Relaxed structures: Ag2Zn2AlGaSe6

A uniaxial stress strained Ag2Zn2AlGaSe6 along [010]. Positive strain is tensile. Indices refer to the conventional cell of the ordered crystal (P1). The atoms and the rest of the lattice relaxed, so that the only stress is the imposed one.

Ag2Zn2AlGaSe6 (P1), relaxed in r2SCAN+D3(BJ):
12
Lattice="-3.4426 3.0941 5.2883 7.0375 -0.0146 0.0135 -1.3344 4.5414 -5.3017" pbc="T T T"
Ag -1.306 4.52 -5.244
Al 2.219 5.559 -3.459
Se 4.456 4.896 -2.967
Zn 4.617 2.781 -1.778
Se -0.14 2.115 -1.467
Se 0.995 5.924 -1.507
Ag 1.179 3.81 0.048
Se 3.654 3.056 0.501
Se -2.259 6.894 0.487
Ga -2.345 4.843 1.858
Se -0.087 4.171 2.317
Zn 0.042 2.055 3.516

Ag2Zn2AlGaSe6 (P1), -1.5% uniaxial strain along [010], relaxed in HSE06:
12
Lattice="-3.4234 3.1666 5.3694 6.9928 -0.0421 0.0262 -1.3541 4.6054 -5.3748" pbc="T T T"
Ag -1.345 4.593 -5.332
Al 2.177 5.622 -3.496
Se 4.413 4.952 -2.991
Zn 4.563 2.816 -1.782
Se -0.14 2.134 -1.495
Se 0.978 6.001 -1.522
Ag 1.134 3.87 0.037
Se 3.621 3.078 0.543
Se -2.265 7.004 0.527
Ga -2.347 4.923 1.889
Se -0.088 4.245 2.36
Zn 0.036 2.11 3.582

Ag2Zn2AlGaSe6 (P1), -1.5% uniaxial strain along [010], relaxed in PBEsol:
12
Lattice="-3.3889 3.1433 5.2959 6.9152 -0.0322 0.0156 -1.325 4.57 -5.2905" pbc="T T T"
Ag -1.317 4.564 -5.252
Al 2.161 5.586 -3.445
Se 4.405 4.913 -2.964
Zn 4.52 2.8 -1.762
Se 0.978 5.963 -1.453
Se -0.13 2.12 -1.431
Ag 1.126 3.845 0.032
Se 3.558 3.074 0.507
Se -2.263 6.959 0.502
Ga -2.317 4.888 1.867
Se -0.055 4.206 2.312
Zn 0.032 2.096 3.53

Ag2Zn2AlGaSe6 (P1), -1.5% uniaxial strain along [010], relaxed in r2SCAN:
12
Lattice="-3.4111 3.1543 5.3477 6.9683 -0.0456 0.0287 -1.3538 4.5849 -5.3544" pbc="T T T"
Ag -1.342 4.572 -5.304
Al 2.163 5.595 -3.484
Se 4.398 4.925 -2.974
Zn 4.547 2.8 -1.775
Se -0.146 2.127 -1.485
Se 0.963 5.976 -1.513
Ag 1.131 3.852 0.046
Se 3.607 3.064 0.53
Se -2.263 6.972 0.512
Ga -2.341 4.903 1.881
Se -0.085 4.224 2.355
Zn 0.036 2.099 3.567

Ag2Zn2AlGaSe6 (P1), -1.5% uniaxial strain along [010], relaxed in r2SCAN+D3(BJ):
12
Lattice="-3.3952 3.1386 5.3196 6.9317 -0.0507 0.029 -1.3506 4.5573 -5.3254" pbc="T T T"
Ag -1.338 4.542 -5.27
Al 2.145 5.558 -3.468
Se 4.371 4.892 -2.959
Zn 4.523 2.781 -1.765
Se -0.146 2.113 -1.473
Se 0.953 5.938 -1.501
Ag 1.124 3.829 0.052
Se 3.585 3.042 0.522
Se -2.259 6.93 0.505
Ga -2.335 4.874 1.869
Se -0.086 4.2 2.343
Zn 0.034 2.089 3.548

Ag2Zn2AlGaSe6 (P1), -3% uniaxial strain along [010], relaxed in HSE06:
12
Lattice="-3.3733 3.2082 5.399 6.8856 -0.076 0.0434 -1.3722 4.6204 -5.3995" pbc="T T T"
Ag -1.376 4.616 -5.361
Al 2.101 5.62 -3.503
Se 4.325 4.947 -2.984
Zn 4.466 2.815 -1.77
Se -0.148 2.134 -1.5
Se 0.933 6.015 -1.515
Ag 1.084 3.889 0.039
Se -2.265 7.036 0.544
Se 3.552 3.064 0.566
Ga -2.336 4.952 1.9
Se -0.087 4.271 2.383
Zn 0.027 2.141 3.612

Ag2Zn2AlGaSe6 (P1), -3% uniaxial strain along [010], relaxed in PBEsol:
12
Lattice="-3.3412 3.1879 5.3261 6.8092 -0.0697 0.0325 -1.3451 4.5866 -5.3151" pbc="T T T"
Ag -1.347 4.596 -5.279
Al 2.082 5.58 -3.453
Se 4.314 4.905 -2.956
Zn 4.422 2.796 -1.75
Se -0.137 2.125 -1.437
Se 0.934 5.984 -1.447
Ag 1.075 3.872 0.036
Se 3.487 3.055 0.529
Se -2.266 6.989 0.519
Ga -2.31 4.915 1.878
Se -0.058 4.232 2.336
Zn 0.022 2.127 3.56

Ag2Zn2AlGaSe6 (P1), -3% uniaxial strain along [010], relaxed in r2SCAN:
12
Lattice="-3.3641 3.1992 5.38 6.8616 -0.0824 0.0439 -1.3725 4.6008 -5.379" pbc="T T T"
Ag -1.376 4.601 -5.331
Al 2.086 5.591 -3.494
Se 4.309 4.918 -2.966
Zn 4.452 2.797 -1.763
Se -0.151 2.129 -1.491
Se 0.92 5.993 -1.507
Ag 1.075 3.878 0.051
Se -2.266 7.004 0.529
Se 3.534 3.047 0.55
Ga -2.333 4.93 1.892
Se -0.087 4.251 2.382
Zn 0.027 2.131 3.599

Ag2Zn2AlGaSe6 (P1), -3% uniaxial strain along [010], relaxed in r2SCAN+D3(BJ):
12
Lattice="-3.3478 3.1842 5.3515 6.8255 -0.0888 0.0458 -1.3716 4.5729 -5.3504" pbc="T T T"
Ag -1.372 4.571 -5.298
Al 2.065 5.553 -3.475
Se 4.28 4.884 -2.95
Zn 4.426 2.777 -1.752
Se -0.152 2.116 -1.479
Se 0.907 5.955 -1.494
Ag 1.07 3.853 0.056
Se 3.512 3.024 0.545
Se -2.264 6.962 0.524
Ga -2.327 4.902 1.881
Se -0.089 4.227 2.368
Zn 0.025 2.121 3.581

Ag2Zn2AlGaSe6 (P1), -4.5% uniaxial strain along [010], relaxed in HSE06:
12
Lattice="-3.324 3.2516 5.4302 6.7789 -0.1126 0.0615 -1.3935 4.6343 -5.4249" pbc="T T T"
Ag -1.407 4.642 -5.389
Al 2.02 5.615 -3.509
Se 4.234 4.937 -2.977
Zn 4.368 2.811 -1.757
Se -0.156 2.137 -1.505
Se 0.887 6.031 -1.508
Ag 1.033 3.911 0.043
Se 3.48 3.047 0.589
Se -2.267 7.066 0.561
Ga -2.328 4.978 1.912
Se -0.089 4.296 2.407
Zn 0.018 2.171 3.643

Ag2Zn2AlGaSe6 (P1), -4.5% uniaxial strain along [010], relaxed in PBEsol:
12
Lattice="-3.2938 3.233 5.3577 6.7036 -0.1085 0.0502 -1.3675 4.6021 -5.3408" pbc="T T T"
Al 1.999 5.571 -3.46
Se 4.22 4.892 -2.947
Zn 4.323 2.786 -1.737
Se -0.143 2.133 -1.443
Se 0.89 6.008 -1.441
Ag -0.009 0.031 0.036
Ag 1.025 3.903 0.039
Se -2.271 7.017 0.536
Se 3.414 3.032 0.552
Ga -2.306 4.939 1.89
Se -0.063 4.255 2.361
Zn 0.012 2.154 3.59

Ag2Zn2AlGaSe6 (P1), -4.5% uniaxial strain along [010], relaxed in r2SCAN:
12
Lattice="-3.3167 3.2446 5.4124 6.7553 -0.1216 0.0615 -1.3953 4.6156 -5.4049" pbc="T T T"
Ag -1.409 4.634 -5.359
Al 2.003 5.582 -3.501
Se 4.215 4.905 -2.958
Zn 4.353 2.788 -1.75
Se -0.157 2.135 -1.497
Se 0.874 6.012 -1.501
Ag 1.023 3.907 0.057
Se -2.274 7.033 0.547
Se 3.461 3.026 0.573
Ga -2.328 4.956 1.904
Se -0.092 4.274 2.408
Zn 0.017 2.159 3.632

Ag2Zn2AlGaSe6 (P1), -4.5% uniaxial strain along [010], relaxed in r2SCAN+D3(BJ):
12
Lattice="-3.3013 3.2311 5.3846 6.7199 -0.1298 0.0639 -1.3963 4.5878 -5.3766" pbc="T T T"
Ag -1.407 4.605 -5.327
Al 1.981 5.542 -3.483
Se 4.186 4.87 -2.942
Zn 4.327 2.768 -1.738
Se -0.159 2.122 -1.486
Se 0.86 5.976 -1.488
Ag 1.017 3.884 0.062
Se -2.273 6.991 0.542
Se 3.437 3.001 0.568
Ga -2.324 4.927 1.893
Se -0.094 4.251 2.394
Zn 0.014 2.15 3.614

Ag2Zn2AlGaSe6 (P1), -4.5% uniaxial strain along [010], other dimensions held, relaxed in HSE06:
12
Lattice="-3.3157 3.126 5.3408 6.7798 -0.0091 0.0109 -1.2813 4.59 -5.3516" pbc="T T T"
Ag -1.295 4.609 -5.316
Al 2.135 5.607 -3.507
Se 4.336 4.941 -2.991
Zn 4.419 2.836 -1.779
Se -0.104 2.129 -1.481
Se 0.999 5.986 -1.519
Ag 1.098 3.891 0.016
Se 3.526 3.063 0.526
Se -2.165 6.943 0.516
Ga -2.267 4.879 1.861
Se -0.041 4.205 2.34
Zn 0.016 2.102 3.567

Ag2Zn2AlGaSe6 (P1), -4.5% uniaxial strain along [010], other dimensions held, relaxed in PBEsol:
12
Lattice="-3.283 3.1022 5.2666 6.7046 0.0002 0.0002 -1.2526 4.5536 -5.2665" pbc="T T T"
Al 2.116 5.563 -3.457
Se 4.323 4.897 -2.959
Zn 4.374 2.814 -1.762
Se 1.001 5.959 -1.455
Se -0.093 2.123 -1.421
Ag -0.008 0.037 0.035
Ag 1.094 3.878 0.011
Se 3.468 3.05 0.493
Se -2.158 6.887 0.494
Ga -2.24 4.836 1.84
Se -0.013 4.162 2.295
Zn 0.008 2.084 3.511

Ag2Zn2AlGaSe6 (P1), -4.5% uniaxial strain along [010], other dimensions held, relaxed in r2SCAN:
12
Lattice="-3.3043 3.1128 5.3189 6.756 -0.0112 0.0118 -1.279 4.5699 -5.3306" pbc="T T T"
Al 2.123 5.576 -3.499
Se 4.321 4.91 -2.971
Zn 4.405 2.815 -1.772
Se -0.102 2.129 -1.473
Se 0.991 5.969 -1.514
Ag -0.012 0.03 0.044
Ag 1.093 3.889 0.026
Se 3.511 3.045 0.512
Se -2.163 6.906 0.5
Ga -2.261 4.853 1.85
Se -0.04 4.179 2.338
Zn 0.014 2.086 3.552

Ag2Zn2AlGaSe6 (P1), -4.5% uniaxial strain along [010], other dimensions held, relaxed in r2SCAN+D3(BJ):
12
Lattice="-3.2871 3.0936 5.288 6.7204 -0.0139 0.0132 -1.2753 4.5417 -5.3015" pbc="T T T"
Al 2.105 5.536 -3.482
Se 4.294 4.873 -2.956
Zn 4.379 2.792 -1.762
Se -0.1 2.122 -1.46
Se 0.984 5.938 -1.504
Ag -0.007 0.037 0.049
Ag 1.093 3.875 0.029
Se 3.49 3.021 0.506
Se -2.156 6.857 0.493
Ga -2.253 4.818 1.838
Se -0.04 4.148 2.323
Zn 0.01 2.069 3.531
